Relaxed structures: Fm-3m Rh(100) on P-6m2 NbN(10-10)

5 cells of Rh(100) on 4 of NbN(10-10), with [031] along [0001]; the film is strained by −1.7% and −4.2% in the plane and +2.7% along its normal. The learned potential PET-MAD placed the film on the substrate, for up to three pairs of terminations. DFT then relaxed up to 6 Å on each side of the interface, with the rest of the substrate held and the rest of the film rigid, and the same atoms of each slab alone.

The interface (N20Nb20Rh35), relaxed in r2SCAN+rVV10:
75
Lattice="5.7455 0 0 0 5.8961 0 0 0 38.4" pbc="T T F"
Nb 0 2.946 6.999
Nb 2.872 2.946 6.999
Nb 0 5.895 6.999
Nb 2.872 5.895 6.999
N 1.434 1.471 7.841
N 4.307 1.471 7.841
N 1.434 4.419 7.841
N 4.307 4.419 7.841
Nb 2.872 1.473 9.525
Nb 5.744 1.473 9.525
Nb 2.872 4.421 9.525
Nb 5.744 4.421 9.525
N 1.434 2.947 10.386
N 4.306 2.947 10.386
N 1.434 5.895 10.386
N 4.306 5.895 10.386
Nb 0 0 12.09
Nb 2.873 0 12.09
Nb 0 2.948 12.09
Nb 2.873 2.948 12.09
N 1.436 1.474 12.941
N 4.309 1.474 12.941
N 1.436 4.422 12.941
N 4.309 4.422 12.941
Nb 0 1.474 14.644
Nb 0 4.423 14.645
Nb 2.873 1.471 14.651
Nb 2.873 4.425 14.651
N 1.433 0.006 15.503
N 4.312 2.944 15.489
N 1.432 2.952 15.489
N 4.311 5.89 15.503
Nb 5.745 0 17.215
Nb 2.872 2.948 17.205
Nb 5.745 2.948 17.221
Nb 2.872 0 17.257
N 1.463 1.521 17.875
N 4.356 1.452 17.865
N 1.388 4.444 17.865
N 4.281 4.375 17.875
Rh 5.075 1.215 19.77
Rh 1.708 2.258 19.783
Rh 4.031 3.635 19.783
Rh 0.664 4.678 19.769
Rh 2.869 5.895 20.028
Rh 1.12 0.586 21.777
Rh 3.44 1.792 21.774
Rh 5.742 2.947 21.753
Rh 2.298 4.101 21.774
Rh 4.618 5.307 21.777
Rh 5.166 1.179 23.709
Rh 1.717 2.358 23.706
Rh 4.021 3.535 23.706
Rh 0.572 4.714 23.709
Rh 2.869 5.894 23.728
Rh 1.145 0.588 25.66
Rh 3.444 1.767 25.66
Rh 5.742 2.946 25.66
Rh 2.294 4.126 25.66
Rh 4.593 5.305 25.66
Rh 2.869 0 27.601
Rh 5.168 1.179 27.601
Rh 1.72 2.358 27.601
Rh 4.019 3.537 27.601
Rh 0.571 4.716 27.601
Rh 1.147 0.587 29.536
Rh 3.445 1.767 29.536
Rh 5.743 2.946 29.536
Rh 2.296 4.125 29.536
Rh 4.594 5.304 29.536
Rh 5.172 1.179 31.426
Rh 1.725 2.358 31.426
Rh 4.023 3.537 31.426
Rh 0.576 4.716 31.426
Rh 2.874 5.895 31.426

The strained slab of Fm-3m Rh(100) alone (Rh35), relaxed in r2SCAN+rVV10:
35
Lattice="5.7455 0 0 0 5.8961 0 0 0 25.6" pbc="T T F"
Rh 5.166 1.179 7.033
Rh 1.72 2.357 7.033
Rh 4.016 3.536 7.033
Rh 0.57 4.715 7.034
Rh 2.868 5.894 7.034
Rh 1.141 0.586 8.923
Rh 3.439 1.765 8.924
Rh 5.737 2.945 8.923
Rh 2.291 4.124 8.925
Rh 4.588 5.304 8.923
Rh 5.162 1.177 10.86
Rh 1.714 2.356 10.86
Rh 4.013 3.535 10.86
Rh 0.565 4.715 10.86
Rh 2.864 5.894 10.86
Rh 1.14 0.587 12.801
Rh 3.438 1.766 12.801
Rh 5.736 2.946 12.801
Rh 2.289 4.125 12.801
Rh 4.587 5.304 12.801
Rh 5.162 1.178 14.743
Rh 1.715 2.357 14.743
Rh 4.013 3.537 14.743
Rh 0.566 4.716 14.743
Rh 2.864 5.895 14.743
Rh 1.141 0.587 16.678
Rh 3.44 1.766 16.678
Rh 5.738 2.945 16.678
Rh 2.291 4.124 16.678
Rh 4.589 5.303 16.678
Rh 5.167 1.178 18.567
Rh 1.719 2.357 18.567
Rh 4.017 3.536 18.567
Rh 0.57 4.715 18.567
Rh 2.868 5.895 18.567
